Relaxed structures: Fd-3m TiW(100) [bcc (100)] on Ia-3 In2O3(100)

5 cells of TiW(100) on 1 of In2O3(100), with [01-3] along [001]; the film is strained by +1.2% and +1.2% in the plane and −1.7% along its normal. The learned potential PET-MAD placed the film on the substrate, for up to three pairs of terminations. DFT then relaxed up to 6 Å on each side of the interface, with the rest of the substrate held and the rest of the film rigid, and the same atoms of each slab alone.

The interface (64 In, 96 O, 40 Ti and 40 W atoms), relaxed in r2SCAN+rVV10:
240
Lattice="10.1503 0 0 0 10.1503 0 0 0 48" pbc="T T F"
O 9.063 6.175 7.397
In 9.81 7.582 8.606
In 8.007 5.124 8.815
In 4.911 7.549 8.924
O 1.586 8.314 9.049
In 2.464 0.05 9.138
O 6.762 7.004 9.158
O 3.758 1.6 9.502
O 9.254 3.575 9.613
O 6.848 0.972 9.697
O 3.711 6.112 9.703
O 8.887 9.05 9.694
O 6.502 4.15 9.886
O 4.015 9.008 10.004
O 1.096 1.173 10.147
O 9.12 6.37 10.276
In 7.719 2.528 10.723
In 5.231 0.528 10.838
In 5.186 5.231 11.037
In 2.558 7.486 10.951
In 7.685 7.775 11.001
In 2.567 2.405 11.069
In 10.044 4.728 11.149
In 10.078 9.917 11.122
O 3.969 3.799 11.94
O 6.163 8.992 11.919
O 9.011 1.278 12.011
O 1.167 6.225 11.959
O 1.588 8.976 12.204
O 3.58 1.018 12.319
O 1.238 3.496 12.312
O 6.661 6.248 12.256
O 6.303 1.668 12.38
O 8.538 3.937 12.382
O 3.912 6.586 12.404
O 8.939 8.676 12.537
In 7.537 0.091 13.182
In 2.576 5.068 13.191
In 4.767 2.494 13.539
In 9.784 2.545 13.537
In 0.34 7.61 13.52
In 5.429 7.638 13.488
In 2.547 10.12 13.845
In 7.593 5.089 13.855
O 1.201 1.568 14.618
O 6.276 3.507 14.618
O 8.949 6.643 14.618
O 3.874 8.582 14.618
O 8.582 1.111 14.708
O 3.507 3.964 14.708
O 1.568 6.186 14.708
O 6.643 9.04 14.708
O 3.964 1.201 15.075
O 9.04 3.874 15.075
O 6.186 6.276 15.075
O 1.111 8.949 15.075
In 0 0.34 16.045
In 2.538 2.538 16.045
In 7.613 2.538 16.045
In 5.075 4.735 16.045
In 0 5.415 16.045
In 2.538 7.613 16.045
In 7.613 7.613 16.045
In 5.075 9.81 16.045
O 6.186 1.201 17.014
O 1.111 3.874 17.014
O 3.964 6.276 17.014
O 9.04 8.949 17.014
O 1.568 1.111 17.381
O 6.643 3.964 17.381
O 8.582 6.186 17.381
O 3.507 9.04 17.381
O 8.949 1.568 17.471
O 3.874 3.507 17.471
O 1.201 6.643 17.471
O 6.276 8.582 17.471
In 7.613 0 18.242
In 2.538 5.075 18.242
In 0.34 2.538 18.582
In 5.415 2.538 18.582
In 4.735 7.613 18.582
In 9.81 7.613 18.582
In 2.538 0 18.922
In 7.613 5.075 18.922
O 3.874 1.568 19.693
O 8.949 3.507 19.693
O 6.276 6.643 19.693
O 1.201 8.582 19.693
O 6.643 1.111 19.783
O 1.568 3.964 19.783
O 3.507 6.186 19.783
O 8.582 9.04 19.783
O 1.111 1.201 20.15
O 6.186 3.874 20.15
O 9.04 6.276 20.15
O 3.964 8.949 20.15
In 5.075 0.34 21.12
In 2.538 2.538 21.12
In 7.613 2.538 21.12
In 0 4.735 21.12
In 5.075 5.415 21.12
In 2.538 7.613 21.12
In 7.613 7.613 21.12
In 0 9.81 21.12
O 9.04 1.201 22.089
O 3.964 3.874 22.089
O 1.111 6.276 22.089
O 6.186 8.949 22.089
O 3.507 1.111 22.456
O 6.276 1.568 22.547
O 1.201 3.507 22.547
O 8.582 3.964 22.456
O 6.643 6.186 22.456
O 3.874 6.643 22.547
O 8.949 8.582 22.547
O 1.568 9.04 22.456
In 2.541 5.06 23.306
In 7.607 10.119 23.29
In 9.897 2.485 23.637
In 4.745 2.601 23.574
In 0.296 7.612 23.646
In 5.411 7.63 23.64
In 2.524 0.001 23.961
In 7.635 5.108 23.973
O 6.188 3.683 24.711
O 8.708 1.031 24.813
O 1.564 6.225 24.821
O 3.431 3.93 24.936
O 3.824 8.597 24.868
O 6.646 9.019 24.876
O 1.331 1.505 24.989
O 8.923 6.621 24.988
O 4.207 1.178 25.056
O 9.047 3.774 25.147
O 6.14 6.328 25.24
O 1.031 8.914 25.256
In 7.397 2.336 25.814
In 0.096 5.316 26.094
In 5.072 9.794 26.144
In 4.903 4.948 26.154
In 2.463 7.632 26.166
In 0 0.327 26.251
In 2.973 2.225 26.349
In 7.523 7.553 26.374
O 8.661 9.262 27.164
O 3.635 6.249 27.27
O 1.497 2.782 27.63
O 4.226 3.533 27.631
O 5.89 8.454 27.557
O 3.841 0.541 27.751
In 8.657 3.963 27.946
In 2.081 4.79 28.109
O 9.222 1.927 28.22
O 6.662 6.223 28.222
O 9.525 7.185 28.166
O 2.415 8.253 28.183
O 0.751 0.09 28.281
In 6.137 2.612 28.299
In 7.105 10.055 28.342
Ti 9.592 8.84 29.059
Ti 0.8 1.984 29.218
Ti 3.319 6.97 29.252
Ti 4.57 0.553 29.494
W 5.958 7.608 29.535
W 9.903 5.979 29.577
W 2.099 9.581 29.646
Ti 6.899 5.034 29.662
O 0.362 4.025 29.838
W 4.024 3.606 29.903
W 8.255 1.651 30.059
W 1.968 4.603 31.102
Ti 7.132 9.654 31.128
Ti 9.178 3.647 31.225
Ti 1.014 7.656 31.196
Ti 2.935 1.635 31.253
W 6.022 2.623 31.288
Ti 4.931 5.667 31.261
W 8.1 6.729 31.269
W 4.085 8.682 31.252
W 0.002 0.519 31.421
W 5.05 0.554 32.788
Ti 8.03 1.593 32.838
W 0.997 2.58 32.839
Ti 4.023 3.607 32.785
W 7.058 4.664 32.82
Ti 0 5.648 32.782
W 3.018 6.677 32.778
Ti 6.053 7.71 32.775
W 9.114 8.671 32.817
Ti 2.059 9.68 32.79
Ti 2.005 4.618 34.335
Ti 8.106 6.669 34.343
Ti 10.129 0.551 34.367
W 3.014 1.581 34.388
Ti 6.045 2.617 34.375
W 9.111 3.63 34.378
W 5.05 5.654 34.37
W 1.008 7.667 34.37
Ti 4.036 8.693 34.366
W 7.063 9.691 34.389
Ti 5.048 0.57 35.926
W 8.093 1.585 35.926
Ti 0.988 2.599 35.926
W 4.033 3.615 35.926
Ti 7.078 4.63 35.926
W 10.123 5.645 35.926
Ti 3.018 6.66 35.926
W 6.063 7.675 35.926
Ti 9.108 8.69 35.926
W 2.003 9.705 35.926
W 10.123 0.569 37.473
Ti 3.017 1.581 37.509
W 6.063 2.599 37.473
Ti 9.107 3.611 37.509
W 2.003 4.629 37.473
Ti 5.047 5.641 37.509
W 8.093 6.659 37.473
Ti 0.987 7.671 37.509
W 4.033 8.689 37.473
Ti 7.077 9.701 37.509
W 5.046 0.57 39.067
Ti 8.093 1.583 39.088
W 0.986 2.6 39.067
Ti 4.032 3.613 39.088
W 7.077 4.63 39.067
Ti 10.123 5.643 39.088
W 3.017 6.66 39.067
Ti 6.063 7.673 39.088
W 9.107 8.69 39.067
Ti 2.002 9.703 39.088
W 3.013 1.584 40.39
W 9.103 3.614 40.39
W 5.043 5.644 40.39
W 0.983 7.674 40.39
W 7.073 9.705 40.39
Ti 10.129 0.574 40.626
Ti 6.068 2.604 40.626
Ti 2.008 4.634 40.626
Ti 8.098 6.664 40.626
Ti 4.038 8.694 40.626

The strained slab of Fd-3m TiW(100) [bcc (100)] alone (40 Ti and 40 W atoms), relaxed in r2SCAN+rVV10:
80
Lattice="10.1503 0 0 0 10.1503 0 0 0 24" pbc="T T F"
Ti 5.047 0.568 6.555
Ti 0.987 2.597 6.556
Ti 7.078 4.627 6.555
Ti 3.017 6.66 6.555
Ti 9.109 8.687 6.555
W 8.096 1.582 6.807
W 4.037 3.61 6.807
W 10.125 5.642 6.807
W 6.065 7.672 6.807
W 2.006 9.701 6.807
Ti 3.02 1.582 8.032
Ti 9.109 3.612 8.032
Ti 5.05 5.642 8.031
Ti 0.989 7.672 8.033
Ti 7.08 9.702 8.031
W 10.125 0.567 8.092
W 6.065 2.597 8.093
W 2.005 4.627 8.091
W 8.095 6.657 8.092
W 4.035 8.687 8.093
W 5.05 0.567 9.644
Ti 8.094 1.582 9.62
W 0.99 2.597 9.644
Ti 4.034 3.613 9.62
W 7.08 4.627 9.644
Ti 10.125 5.642 9.62
W 3.02 6.657 9.644
Ti 6.064 7.672 9.62
W 9.11 8.688 9.644
Ti 2.004 9.703 9.62
Ti 10.125 0.567 11.231
W 3.021 1.582 11.229
Ti 6.064 2.597 11.231
W 9.111 3.612 11.229
Ti 2.005 4.627 11.231
W 5.05 5.642 11.229
Ti 8.095 6.657 11.231
W 0.99 7.672 11.229
Ti 4.035 8.687 11.231
W 7.081 9.702 11.229
Ti 5.051 0.567 12.775
W 8.096 1.582 12.775
Ti 0.991 2.596 12.775
W 4.035 3.611 12.775
Ti 7.081 4.627 12.775
W 10.126 5.642 12.775
Ti 3.021 6.657 12.775
W 6.066 7.672 12.775
Ti 9.111 8.687 12.775
W 2.006 9.702 12.775
W 10.125 0.566 14.322
W 6.065 2.596 14.322
W 2.005 4.626 14.322
W 8.095 6.656 14.322
W 4.035 8.686 14.322
Ti 3.019 1.578 14.357
Ti 9.11 3.608 14.357
Ti 5.049 5.638 14.357
Ti 0.989 7.668 14.357
Ti 7.079 9.698 14.357
W 5.049 0.567 15.915
Ti 8.095 1.58 15.937
W 0.989 2.597 15.915
Ti 4.035 3.61 15.937
W 7.079 4.627 15.915
Ti 10.125 5.64 15.937
W 3.019 6.657 15.915
Ti 6.065 7.67 15.937
W 9.109 8.687 15.915
Ti 2.005 9.7 15.937
W 3.015 1.581 17.239
W 9.106 3.611 17.239
W 5.045 5.641 17.239
W 0.985 7.671 17.239
W 7.076 9.702 17.239
Ti 10.131 0.571 17.474
Ti 6.071 2.601 17.474
Ti 2.01 4.631 17.474
Ti 8.101 6.661 17.474
Ti 4.041 8.691 17.474

The interface (64 In, 96 O, 40 Ti and 40 W atoms), relaxed in r2SCAN+rVV10:
240
Lattice="10.1503 0 0 0 10.1503 0 0 0 48" pbc="T T F"
O 6.409 3.886 7.204
O 8.836 6.259 7.204
In 5.575 2.577 8.412
In 7.619 5.078 8.436
In 9.663 7.572 8.413
In 2.544 0 8.965
O 3.721 1.761 9.107
O 1.368 8.387 9.104
O 8.963 3.626 9.447
O 6.267 6.527 9.444
O 6.556 1.081 9.471
O 8.681 9.07 9.467
O 1.162 1.143 9.951
O 3.92 9.009 9.957
O 6.185 3.774 10.055
O 9.039 6.376 10.051
In 7.704 2.471 10.716
In 7.526 7.684 10.714
In 5.189 0.315 10.818
In 10.041 9.839 10.818
In 2.545 2.448 10.868
In 9.93 4.764 10.899
In 5.3 5.39 10.896
In 2.536 7.704 10.869
O 3.901 3.886 11.732
O 1.177 6.267 11.734
O 9.044 1.218 11.818
O 6.186 8.935 11.818
O 3.561 1.08 12.123
O 1.169 3.529 12.071
O 3.909 6.622 12.072
O 1.516 9.072 12.123
O 6.691 6.246 12.249
O 6.309 1.545 12.275
O 8.54 3.906 12.251
O 8.921 8.608 12.275
In 7.613 0.001 13.034
In 2.538 5.075 12.98
In 4.769 2.532 13.337
In 0.306 7.62 13.338
In 9.796 2.534 13.354
In 5.43 7.617 13.354
In 2.538 0 13.697
In 7.613 5.076 13.727
O 8.582 1.111 14.546
O 1.201 1.568 14.456
O 6.276 3.507 14.456
O 3.507 3.964 14.546
O 1.568 6.186 14.546
O 8.949 6.643 14.456
O 3.874 8.582 14.456
O 6.643 9.04 14.546
O 3.964 1.201 14.913
O 9.04 3.874 14.913
O 6.186 6.276 14.913
O 1.111 8.949 14.913
In 0 0.34 15.882
In 2.538 2.538 15.882
In 7.613 2.538 15.882
In 5.075 4.735 15.882
In 0 5.415 15.882
In 2.538 7.613 15.882
In 7.613 7.613 15.882
In 5.075 9.81 15.882
O 6.186 1.201 16.852
O 1.111 3.874 16.852
O 3.964 6.276 16.852
O 9.04 8.949 16.852
O 1.568 1.111 17.219
O 6.643 3.964 17.219
O 8.582 6.186 17.219
O 3.507 9.04 17.219
O 8.949 1.568 17.309
O 3.874 3.507 17.309
O 1.201 6.643 17.309
O 6.276 8.582 17.309
In 7.613 0 18.08
In 2.538 5.075 18.08
In 0.34 2.538 18.42
In 5.415 2.538 18.42
In 4.735 7.613 18.42
In 9.81 7.613 18.42
In 2.538 0 18.76
In 7.613 5.075 18.76
O 3.874 1.568 19.531
O 8.949 3.507 19.531
O 6.276 6.643 19.531
O 1.201 8.582 19.531
O 6.643 1.111 19.621
O 1.568 3.964 19.621
O 3.507 6.186 19.621
O 8.582 9.04 19.621
O 1.111 1.201 19.988
O 6.186 3.874 19.988
O 9.04 6.276 19.988
O 3.964 8.949 19.988
In 5.075 0.34 20.958
In 2.538 2.538 20.958
In 7.613 2.538 20.958
In 0 4.735 20.958
In 5.075 5.415 20.958
In 2.538 7.613 20.958
In 7.613 7.613 20.958
In 0 9.81 20.958
O 9.04 1.201 21.927
O 3.964 3.874 21.927
O 1.111 6.276 21.927
O 6.186 8.949 21.927
O 3.507 1.111 22.294
O 8.582 3.964 22.294
O 6.643 6.186 22.294
O 1.568 9.04 22.294
O 6.276 1.568 22.384
O 1.201 3.507 22.384
O 3.874 6.643 22.384
O 8.949 8.582 22.384
In 2.516 5.094 23.117
In 7.606 10.137 23.157
In 4.721 2.522 23.445
In 9.834 2.516 23.474
In 0.318 7.6 23.459
In 5.369 7.647 23.487
In 7.574 5.089 23.8
In 2.547 10.125 23.816
O 1.221 1.515 24.606
O 6.194 3.571 24.646
O 3.441 3.923 24.612
O 8.919 6.612 24.637
O 1.577 6.255 24.698
O 6.563 9.052 24.698
O 8.63 1.058 24.785
O 3.779 8.563 24.815
O 3.997 1.15 25.039
O 6.117 6.321 25.015
O 8.957 3.844 25.052
O 0.981 8.902 25.096
In 4.863 4.857 25.839
In 0.028 5.373 25.844
In 7.492 2.496 25.876
In 0.063 0.31 26.042
In 2.651 2.475 25.995
In 7.631 7.676 26.094
In 5.042 9.755 26.08
In 2.319 7.731 26.216
O 1.202 3.878 26.704
O 6.257 1.088 26.818
O 3.615 6.287 26.974
O 4.136 3.468 27.321
O 1.599 1.184 27.379
O 0.629 6.585 27.567
O 8.325 2.596 27.866
O 9.398 9.882 27.922
O 2.747 9.107 27.956
In 2.314 5.092 28.167
In 5.686 6.284 28.177
O 5.239 8.529 28.208
In 0.312 2.626 28.276
In 7.45 0.577 28.396
Ti 2.388 0.462 29.156
Ti 4.561 3.739 29.164
O 3.51 2.062 29.384
Ti 0.118 6.762 29.429
W 3.689 8.195 29.51
Ti 8.184 2.98 29.819
Ti 6.428 8.505 29.777
O 1.963 7.252 29.883
W 9.588 9.63 29.898
W 5.303 1.347 30.091
W 7.434 5.643 30.129
W 1.4 3.762 30.422
Ti 2.489 5.87 31.188
W 7.508 0.527 31.324
Ti 0.319 1.57 31.276
W 1.347 8.697 31.319
W 5.391 6.648 31.372
Ti 8.483 7.677 31.402
Ti 4.343 9.64 31.447
Ti 6.292 3.561 31.454
W 9.442 4.706 31.514
W 3.374 2.504 31.584
Ti 5.417 1.506 32.949
Ti 9.428 9.732 32.915
W 2.315 0.543 32.983
W 8.417 2.564 32.965
Ti 1.342 3.647 33.019
W 4.375 4.63 32.962
Ti 7.405 5.646 32.975
W 0.331 6.694 32.982
Ti 3.396 7.664 32.958
W 6.438 8.659 32.962
Ti 7.415 0.551 34.512
W 0.299 1.568 34.536
Ti 3.362 2.585 34.526
W 6.397 3.599 34.548
Ti 9.444 4.629 34.545
W 2.35 5.675 34.528
Ti 5.39 6.634 34.516
W 8.436 7.682 34.545
Ti 1.324 8.69 34.494
W 4.369 9.688 34.554
Ti 2.342 0.562 36.088
W 5.387 1.577 36.088
Ti 8.432 2.592 36.088
W 1.327 3.607 36.088
Ti 4.372 4.622 36.088
W 7.417 5.637 36.088
Ti 0.311 6.652 36.088
W 3.357 7.667 36.088
Ti 6.402 8.682 36.088
W 9.447 9.697 36.088
W 7.416 0.561 37.635
W 3.356 2.592 37.635
W 9.446 4.622 37.635
W 5.386 6.652 37.635
W 1.326 8.682 37.635
Ti 0.31 1.573 37.67
Ti 6.401 3.603 37.67
Ti 2.34 5.633 37.67
Ti 8.431 7.663 37.67
Ti 4.37 9.693 37.67
W 2.34 0.562 39.228
Ti 5.386 1.576 39.25
W 8.43 2.592 39.228
Ti 1.326 3.606 39.25
W 4.37 4.622 39.228
Ti 7.416 5.636 39.25
W 0.31 6.652 39.228
Ti 3.356 7.666 39.25
W 6.4 8.682 39.228
Ti 9.446 9.696 39.25
W 0.306 1.577 40.551
W 6.397 3.607 40.551
W 2.336 5.637 40.551
W 8.427 7.667 40.551
W 4.367 9.697 40.551
Ti 7.422 0.566 40.787
Ti 3.362 2.596 40.787
Ti 9.452 4.626 40.787
Ti 5.392 6.656 40.787
Ti 1.332 8.686 40.787
